Relaxed point defects in Y4Ru3Pt9 (Pm-3m)

Each is one defect in a periodic cell, named by the atoms that it adds and removes. Nearby atoms may have rearranged, and its site needn't be the most stable one. Unless it was free, the lattice is the bulk crystal's, which may come from another functional.

One interstitial B atom (BPt36Ru12Y16, net moment 2.9 μB), relaxed in r2SCAN with the lattice free:
65
Lattice="8.1757 8.1757 0 8.1757 0 8.1757 -16.3514 -16.3514 -16.3514" pbc="T T T"
Y -14.317 -14.321 -14.324
Pt -12.26 -12.265 -14.323
Y -10.204 -10.209 -14.324
Ru -8.173 -8.177 -14.252
Pt -12.26 -14.32 -12.268
Pt -10.205 -12.265 -12.268
Pt -8.173 -10.203 -12.258
Pt -6.146 -8.177 -12.258
Y -10.204 -14.321 -10.212
Pt -8.173 -12.255 -10.206
Y -10.222 -10.226 -10.229
Y -6.124 -10.226 -10.229
Pt -4.094 -8.177 -10.206
Y -6.124 -6.128 -10.229
Pt -4.085 -4.089 -10.212
Ru -8.173 -8.177 -10.081
Ru -8.173 -14.249 -8.18
Pt -6.146 -12.255 -8.18
Pt -4.094 -10.203 -8.18
Ru -8.173 -10.078 -8.18
Ru -6.272 -8.177 -8.18
Ru -2.1 -8.177 -8.18
Pt -4.094 -6.15 -8.18
Pt -2.023 -4.079 -8.18
Ru 0.003 -0.001 -6.279
Pt -4.094 -8.177 -6.153
Pt 0.003 -4.079 -6.153
Y -6.124 -10.226 -6.131
Y -6.124 -6.128 -6.131
Y -2.028 -6.145 -6.148
Pt -4.085 -4.089 -6.148
Y -2.046 -2.05 -6.131
Pt -4.085 -10.209 -4.092
Pt -2.023 -8.177 -4.082
Pt 0.003 -6.15 -4.082
Pt -4.085 -6.145 -4.092
Pt -2.029 -4.089 -4.092
Pt 2.035 -4.089 -4.092
Pt 0.003 -2.028 -4.102
Pt 2.03 -0.001 -4.102
Y -2.046 -6.128 -2.053
Ru 0.003 -0.001 -2.107
Pt 0.003 -4.099 -2.031
Y -2.028 -2.033 -2.036
Y 2.035 -2.033 -2.036
Pt 4.101 -0.001 -2.031
Y 2.035 2.03 -2.036
Pt 4.091 4.087 -2.036
Ru 0.003 -6.276 -0.004
Pt 2.03 -4.099 -0.004
Ru 0.003 -2.104 -0.004
Pt 4.101 -2.028 -0.004
B 0.003 -0.001 -0.004
Ru 2.106 -0.001 -0.004
Ru 6.278 -0.001 -0.004
Pt 4.101 2.025 -0.004
Pt 6.152 4.077 -0.004
Y 2.035 -2.033 2.027
Pt 4.101 -0.001 2.022
Y 6.13 2.048 2.045
Pt 8.179 4.077 2.022
Pt 4.091 -2.033 4.084
Pt 6.152 -0.001 4.074
Pt 8.179 2.025 4.074
Pt 10.211 4.087 4.084
